Relaxed surfaces of Y3Co2Ga9 (Immm)

Miller indices refer to the conventional cell with roughly a = 4.2 Å, b = 9.5 Å, c = 12.2 Å. A slab's termination, or an adsorbate's site, needn't be the most stable one. Unless it was free, the lattice is the bulk crystal's, which may come from another functional.

A (001) slab (8 Co, 36 Ga and 12 Y atoms), relaxed in r2SCAN:
56
Lattice="4.1638 0 0 0 18.8396 0 0 0 26.2106" pbc="T T F"
Y 0 0.001 7.648
Y 0 9.421 7.648
Ga 2.082 2.044 8.111
Ga 2.082 7.377 8.059
Ga 2.082 11.464 8.111
Ga 2.082 16.797 8.059
Ga 0 3.362 8.398
Ga 0 6.084 8.378
Ga 0 12.781 8.398
Ga 0 15.504 8.378
Ga 2.082 9.41 9.926
Ga 2.082 18.83 9.926
Y 2.082 4.735 9.971
Y 2.082 14.154 9.971
Co 0 1.584 10.119
Co 0 7.845 10.121
Co 0 11.004 10.119
Co 0 17.264 10.121
Ga 2.082 2.019 11.618
Ga 2.082 7.426 11.638
Ga 2.082 11.439 11.618
Ga 2.082 16.845 11.638
Ga 0 3.416 11.843
Ga 0 12.835 11.843
Ga 0 6.028 11.857
Ga 0 15.448 11.857
Y 0 0.009 12.505
Y 0 9.429 12.505
Y 2.082 4.715 13.706
Y 2.082 14.134 13.706
Ga 2.082 1.308 14.368
Ga 2.082 8.115 14.353
Ga 2.082 10.728 14.368
Ga 2.082 17.535 14.353
Ga 0 2.705 14.593
Ga 0 6.718 14.572
Ga 0 12.125 14.593
Ga 0 16.138 14.572
Co 2.082 3.14 16.092
Co 2.082 6.299 16.089
Co 2.082 12.56 16.092
Co 2.082 15.719 16.089
Y 0 9.409 16.24
Y 0 18.829 16.24
Ga 0 4.733 16.285
Ga 0 14.153 16.285
Ga 2.082 1.362 17.813
Ga 2.082 8.059 17.833
Ga 2.082 10.782 17.813
Ga 2.082 17.479 17.833
Ga 0 2.68 18.099
Ga 0 12.1 18.099
Ga 0 6.766 18.151
Ga 0 16.186 18.151
Y 2.082 4.723 18.562
Y 2.082 14.142 18.562

A (011) slab (8 Co, 36 Ga and 12 Y atoms, net moment 1.2 μB), relaxed in r2SCAN:
56
Lattice="7.9947 0 0 2.1686 8.0402 0 0 0 30.2346" pbc="T T F"
Ga 5.069 7.211 7.905
Ga 5.646 2.772 8.373
Ga 7.407 6.616 8.49
Ga 6.825 0.44 8.943
Ga 7.867 4.194 8.855
Y 1.563 1.679 9.009
Y 2.561 5.838 9.023
Co 4.394 0.872 9.184
Co 5.517 5.054 9.183
Ga 3.785 3.309 10.048
Ga 4.894 7.299 10.427
Ga 1.312 3.957 11.143
Ga 2.386 7.983 11.215
Y 6.623 2.54 11.333
Y 7.697 6.539 11.417
Ga 3.897 1.179 11.527
Ga 4.94 5.068 11.539
Ga 1.425 1.789 12.483
Ga 2.504 5.776 12.489
Ga 5.423 0.706 13.541
Ga 6.5 4.704 13.546
Co 7.85 0.044 13.731
Y 3.76 3.295 13.683
Co 8.924 4.064 13.705
Y 4.844 7.322 13.673
Ga 6.988 2.427 14.462
Ga 8.057 6.453 14.466
Ga 1.406 1.777 15.117
Ga 2.49 5.797 15.117
Ga 3.818 1.127 15.773
Ga 4.917 5.141 15.769
Co 2.956 3.511 16.504
Co 4.051 7.531 16.53
Y 7.046 0.259 16.552
Y 8.13 4.273 16.561
Ga 5.383 2.848 16.693
Ga 6.474 6.891 16.689
Ga 2.475 5.819 17.745
Ga 1.386 1.765 17.752
Ga 6.909 2.375 18.708
Ga 8.034 6.526 18.695
Y 5.277 5.056 18.818
Y 4.183 1.014 18.901
Ga 2.594 3.611 19.02
Ga 3.668 7.637 19.092
Ga 8.08 4.296 19.807
Ga 7.021 0.246 20.187
Co 6.412 2.682 21.051
Co 7.458 6.54 21.052
Y 1.248 1.876 21.226
Y 2.419 5.756 21.212
Ga 3.981 3.115 21.292
Ga 5.108 7.4 21.38
Ga 5.567 4.979 21.744
Ga 5.16 0.782 21.862
Ga 7.905 4.384 22.33

A (010) slab (12 Co, 54 Ga and 18 Y atoms), relaxed in r2SCAN with the first 28 atoms held:
84
Lattice="4.1638 0 0 0 24.4757 0 0 0 28.1405" pbc="T T F"
Ga 0 4.255 12.365
Ga 0 7.957 12.36
Ga 0 16.493 12.365
Ga 0 20.195 12.36
Co 2.082 12.221 12.759
Co 2.082 24.459 12.759
Ga 0 1.59 13.105
Ga 0 10.621 13.106
Ga 0 13.828 13.105
Ga 0 22.859 13.106
Ga 2.082 4.504 13.737
Ga 2.082 7.711 13.737
Ga 2.082 16.742 13.737
Ga 2.082 19.948 13.737
Co 0 6.11 14.084
Co 0 18.348 14.084
Ga 2.082 1.839 14.478
Ga 2.082 10.375 14.483
Ga 2.082 14.077 14.478
Ga 2.082 22.613 14.483
Y 0 3.709 15.772
Ga 2.082 6.105 15.776
Y 0 8.5 15.781
Y 0 12.223 15.776
Y 0 15.947 15.772
Ga 2.082 18.342 15.776
Y 0 20.738 15.781
Y 0 24.461 15.776
Ga 2.082 2.236 7.828
Ga 2.082 9.98 7.832
Ga 2.082 14.474 7.828
Ga 2.082 22.218 7.832
Ga 2.082 4.752 8.109
Ga 2.082 7.467 8.117
Ga 2.082 16.99 8.109
Ga 2.082 19.705 8.117
Co 0 6.111 8.477
Co 0 18.348 8.477
Ga 0 1.406 8.936
Ga 0 10.815 8.925
Ga 0 13.644 8.936
Ga 0 23.053 8.925
Co 2.082 12.232 9.396
Co 2.082 24.469 9.396
Ga 0 4.064 9.649
Ga 0 8.161 9.648
Ga 0 16.302 9.649
Ga 0 20.399 9.648
Y 2.082 6.112 10.978
Y 2.082 18.35 10.978
Y 2.082 2.363 11.128
Y 2.082 9.854 11.126
Ga 0 12.227 11.1
Y 2.082 14.601 11.128
Y 2.082 22.092 11.126
Ga 0 24.464 11.1
Ga 2.082 1.856 17.041
Ga 2.082 10.354 17.045
Ga 2.082 14.094 17.041
Ga 2.082 22.591 17.045
Co 0 6.104 17.615
Co 0 18.342 17.615
Ga 2.082 4.393 17.824
Ga 2.082 7.814 17.826
Ga 2.082 16.631 17.824
Ga 2.082 20.052 17.826
Ga 0 1.429 18.447
Ga 0 10.783 18.448
Ga 0 13.667 18.447
Ga 0 23.021 18.448
Co 2.082 12.227 18.647
Co 2.082 24.465 18.647
Ga 0 4.166 19.385
Ga 0 8.046 19.382
Ga 0 16.404 19.385
Ga 0 20.284 19.382
Y 2.082 6.105 20.184
Y 2.082 18.342 20.184
Y 2.082 2.18 20.382
Y 2.082 10.027 20.377
Y 2.082 14.417 20.382
Y 2.082 22.265 20.377
Ga 0 12.221 20.621
Ga 0 24.459 20.621

A (013) slab (8 Co, 36 Ga and 12 Y atoms, net moment 0.7 μB), relaxed in r2SCAN with the first 24 atoms held:
56
Lattice="4.1638 0 0 2.0819 15.402 0 0 0 30.25" pbc="T T F"
Ga 4.164 9.193 12.061
Ga 2.082 13.064 12.4
Ga 2.082 2.942 12.749
Co 2.082 7.638 12.729
Ga 4.164 11.703 12.722
Ga 4.164 1.782 13.523
Y 4.164 15.001 13.604
Y 4.164 4.87 13.932
Ga 4.164 7.959 14.341
Y 2.082 10.142 14.26
Co 2.082 2.103 15.135
Ga 2.082 6.799 15.115
Ga 2.082 13.44 15.142
Ga 4.164 12.079 15.464
Ga 4.164 0.548 15.803
Ga 2.082 4.42 16.143
Ga 4.164 3.059 16.465
Ga 4.164 9.7 16.491
Co 4.164 14.395 16.472
Y 4.164 6.356 17.346
Ga 2.082 8.539 17.266
Y 2.082 11.628 17.674
Y 2.082 1.498 18.003
Ga 2.082 14.717 18.083
Ga 4.164 15.328 7.826
Co 4.164 3.632 8.048
Ga 2.082 2.357 8.227
Ga 2.082 13.999 8.167
Ga 2.082 4.902 8.769
Ga 4.164 6.214 8.755
Co 4.164 0.971 8.951
Ga 2.082 11.552 9.152
Ga 4.164 10.285 9.545
Y 2.082 8.177 9.777
Y 4.164 13.411 10.186
Ga 2.082 1.163 10.569
Y 4.164 3.353 10.622
Ga 4.164 0.022 11.346
Ga 4.164 6.707 11.483
Co 2.082 10.709 11.5
Ga 2.082 5.347 11.673
Ga 4.164 13.525 18.825
Ga 2.082 4.849 18.936
Co 4.164 8.869 18.88
Ga 4.164 3.439 19.251
Ga 2.082 7.395 19.604
Ga 4.164 11.163 19.942
Co 4.164 5.843 20.105
Ga 4.164 1.026 20.287
Ga 2.082 9.971 20.521
Y 2.082 13.185 20.988
Ga 4.164 15.268 21.042
Y 2.082 3.037 21.466
Y 4.164 8.268 21.725
Ga 2.082 6.182 21.999
Ga 4.164 4.815 22.374
